Relaxed structures: Pm-3m CuAu3(100) on R-3m LaCuO2(01-12)

3 cells of CuAu3(100) on 2 of LaCuO2(01-12), with [010] along [2-1-10]; the film is strained by +0.9% and −4.2% in the plane and +2.7% along its normal. The learned potential PET-MAD placed the film on the substrate, for up to three pairs of terminations. DFT then relaxed up to 6 Å on each side of the interface, with the rest of the substrate held and the rest of the film rigid, and the same atoms of each slab alone.

The interface (27 Au, 21 Cu, 12 La and 24 O atoms), relaxed in r2SCAN+rVV10:
84
Lattice="3.8319 0 0 0 12.1079 0 0 0 43.2" pbc="T T F"
O 0.004 4.649 7.282
O 0.004 10.703 7.282
La 1.919 5.849 7.766
La 1.919 11.903 7.766
Cu 0.006 2.964 7.857
Cu 0.006 9.018 7.857
O 0.005 1.242 8.361
O 0.005 7.296 8.361
O 1.921 5.856 10.116
O 1.921 11.91 10.116
La 0 1.182 10.759
Cu 1.92 4.185 10.785
La 0 7.236 10.759
Cu 1.92 10.239 10.785
O 1.917 2.508 11.43
O 1.917 8.562 11.43
O 0 1.064 13.193
O 0 7.118 13.193
La 1.916 2.416 13.851
Cu 0 5.443 13.851
La 1.916 8.47 13.851
Cu 0 11.497 13.851
O 0 3.768 14.508
O 0 9.822 14.508
O 1.916 2.276 16.282
O 1.916 8.33 16.282
Cu 1.916 0.602 16.94
La 0 3.628 16.94
Cu 1.916 6.655 16.94
La 0 9.682 16.94
O 1.916 4.981 17.598
O 1.916 11.034 17.598
O 0 3.512 19.382
O 0 9.593 19.381
Cu 0 1.848 20.035
La 1.916 4.871 20.03
Cu 0 7.914 19.982
La 1.916 10.945 20.04
O 0 6.255 20.642
O 0 0.189 20.71
O 1.916 4.896 22.441
O 1.916 10.886 22.455
La 0 0.092 23.116
La 0 6.288 23.051
Cu 1.916 3.243 23.167
Cu 1.916 9.329 23.371
O 1.916 1.454 23.468
O 1.916 7.554 23.696
Au 0 3.453 25.111
Cu 1.916 1.674 25.392
Au 0 9.904 25.454
Cu 1.916 8.027 25.696
Au 0 6.202 26.109
Cu 1.916 4.409 26.415
Au 0 0.362 26.648
Au 1.916 10.699 27.643
Au 1.916 2.045 27.86
Au 0 8.529 27.85
Au 1.916 6.496 28.074
Au 0 4.207 28.17
Au 0 10.51 29.772
Cu 1.916 0.23 29.87
Au 0 2.119 29.896
Cu 1.916 8.553 29.876
Cu 1.916 4.277 29.994
Au 0 6.416 29.983
Au 0 0.291 31.959
Au 1.916 2.309 31.956
Au 0 4.327 31.959
Au 1.916 6.345 31.956
Au 0 8.363 31.959
Au 1.916 10.381 31.956
Cu 1.917 0.293 34.028
Au 0 2.308 33.999
Cu 1.917 4.329 34.028
Au 0 6.343 33.999
Cu 1.917 8.365 34.028
Au 0 10.38 33.999
Au 0.002 0.286 36.013
Au 0.002 4.322 36.013
Au 0.002 8.358 36.013
Au 1.917 2.304 36.059
Au 1.917 6.34 36.059
Au 1.917 10.376 36.059

The strained slab of Pm-3m CuAu3(100) alone (27 Au and 9 Cu atoms), relaxed in r2SCAN+rVV10:
36
Lattice="3.8319 0 0 0 12.1079 0 0 0 24" pbc="T T F"
Au 0.001 2.477 6.897
Au 0.001 6.512 6.897
Au 0.001 10.548 6.897
Cu 1.917 0.459 7.111
Cu 1.917 4.495 7.111
Cu 1.917 8.53 7.111
Au 0.001 0.459 8.998
Au 1.917 2.477 8.971
Au 0.001 4.495 8.998
Au 1.917 6.513 8.971
Au 0.001 8.531 8.998
Au 1.917 10.549 8.971
Cu 1.917 0.46 11
Au 0.001 2.478 11.02
Cu 1.917 4.496 11
Au 0.001 6.514 11.02
Cu 1.917 8.532 11
Au 0.001 10.55 11.02
Au 0.001 0.46 13.067
Au 1.917 2.478 13.065
Au 0.001 4.496 13.067
Au 1.917 6.514 13.065
Au 0.001 8.532 13.067
Au 1.917 10.55 13.065
Cu 1.918 0.462 15.136
Au 0.002 2.477 15.107
Cu 1.918 4.498 15.136
Au 0.002 6.513 15.107
Cu 1.918 8.534 15.136
Au 0.002 10.549 15.107
Au 0.003 0.455 17.122
Au 0.003 4.491 17.122
Au 0.003 8.527 17.122
Au 1.919 2.473 17.167
Au 1.919 6.509 17.167
Au 1.919 10.545 17.167

The interface (27 Au, 21 Cu, 12 La and 24 O atoms), relaxed in r2SCAN+rVV10:
84
Lattice="3.8319 0 0 0 12.1079 0 0 0 43.2" pbc="T T F"
O 0.004 4.649 7.141
O 0.004 10.703 7.141
La 1.919 5.849 7.625
La 1.919 11.903 7.625
Cu 0.006 2.964 7.716
Cu 0.006 9.018 7.716
O 0.005 1.242 8.22
O 0.005 7.296 8.22
O 1.921 5.856 9.975
O 1.921 11.91 9.975
La 0 1.182 10.618
Cu 1.92 4.185 10.644
La 0 7.236 10.618
Cu 1.92 10.239 10.644
O 1.917 2.508 11.289
O 1.917 8.562 11.289
O 0 1.064 13.052
O 0 7.118 13.052
La 1.916 2.416 13.71
Cu 0 5.443 13.71
La 1.916 8.47 13.71
Cu 0 11.497 13.71
O 0 3.768 14.368
O 0 9.822 14.368
O 1.916 2.276 16.141
O 1.916 8.33 16.141
Cu 1.916 0.602 16.799
La 0 3.628 16.799
Cu 1.916 6.655 16.799
La 0 9.682 16.799
O 1.916 4.981 17.456
O 1.916 11.034 17.456
O 0.008 3.484 19.228
O 3.829 9.553 19.235
Cu 0.005 7.872 19.835
Cu 0.002 1.812 19.86
La 1.926 4.833 19.887
La 1.913 10.894 19.907
O 3.827 0.151 20.533
O 0.012 6.213 20.499
O 1.935 4.841 22.297
O 1.908 10.834 22.337
La 3.824 0.146 22.934
La 0.023 6.212 22.9
Cu 1.918 3.192 22.998
Cu 1.921 9.256 23.209
O 1.909 1.444 23.303
O 1.94 7.478 23.42
Au 2.012 2.397 25.694
Au 0.095 4.397 25.699
Au 0.093 8.485 25.748
Au 2.011 10.486 25.674
Au 2.009 6.422 25.773
Au 0.096 0.372 26.056
Cu 2.01 4.438 27.721
Au 0.091 2.486 27.814
Au 0.092 6.447 27.787
Cu 2.012 8.429 27.785
Au 0.094 10.381 27.825
Cu 2.012 0.398 27.907
Au 0.093 0.388 29.839
Au 2.008 2.418 29.845
Au 0.092 4.439 29.836
Au 2.008 6.435 29.823
Au 2.009 10.473 29.846
Au 0.092 8.443 29.866
Cu 2.005 0.39 31.899
Au 0.093 2.407 31.889
Cu 2.005 4.426 31.899
Au 0.093 6.443 31.889
Cu 2.005 8.462 31.899
Au 0.093 10.479 31.889
Au 0.092 0.389 33.945
Au 0.092 4.425 33.945
Au 0.092 8.461 33.945
Au 2.009 2.408 33.971
Au 2.009 6.444 33.971
Au 2.009 10.48 33.971
Cu 2.01 0.389 35.852
Cu 2.01 4.425 35.852
Cu 2.01 8.461 35.852
Au 0.094 2.404 36.077
Au 0.094 6.439 36.077
Au 0.094 10.475 36.077

The strained slab of Pm-3m CuAu3(100) alone (27 Au and 9 Cu atoms), relaxed in r2SCAN+rVV10:
36
Lattice="3.8319 0 0 0 12.1079 0 0 0 24" pbc="T T F"
Au 0.1 0.403 6.904
Au 2.016 2.421 6.873
Au 0.101 4.439 6.904
Au 2.017 6.457 6.873
Au 0.101 8.475 6.905
Au 2.016 10.493 6.873
Cu 2.016 0.403 8.885
Au 0.101 2.421 8.908
Cu 2.016 4.439 8.885
Au 0.101 6.457 8.909
Cu 2.016 8.476 8.885
Au 0.101 10.494 8.909
Au 0.101 0.404 10.928
Au 2.017 2.422 10.932
Au 0.101 4.44 10.928
Au 2.017 6.458 10.933
Au 0.101 8.476 10.927
Au 2.017 10.494 10.933
Cu 2.015 0.406 12.989
Au 0.102 2.423 12.979
Cu 2.015 4.442 12.989
Au 0.102 6.459 12.979
Cu 2.015 8.478 12.989
Au 0.102 10.495 12.979
Au 0.101 0.406 15.035
Au 0.101 4.441 15.035
Au 0.101 8.477 15.035
Au 2.018 2.424 15.062
Au 2.018 6.46 15.062
Au 2.018 10.496 15.062
Cu 2.02 0.406 16.943
Cu 2.02 4.442 16.943
Cu 2.02 8.478 16.943
Au 0.103 2.42 17.167
Au 0.103 6.456 17.167
Au 0.103 10.492 17.167
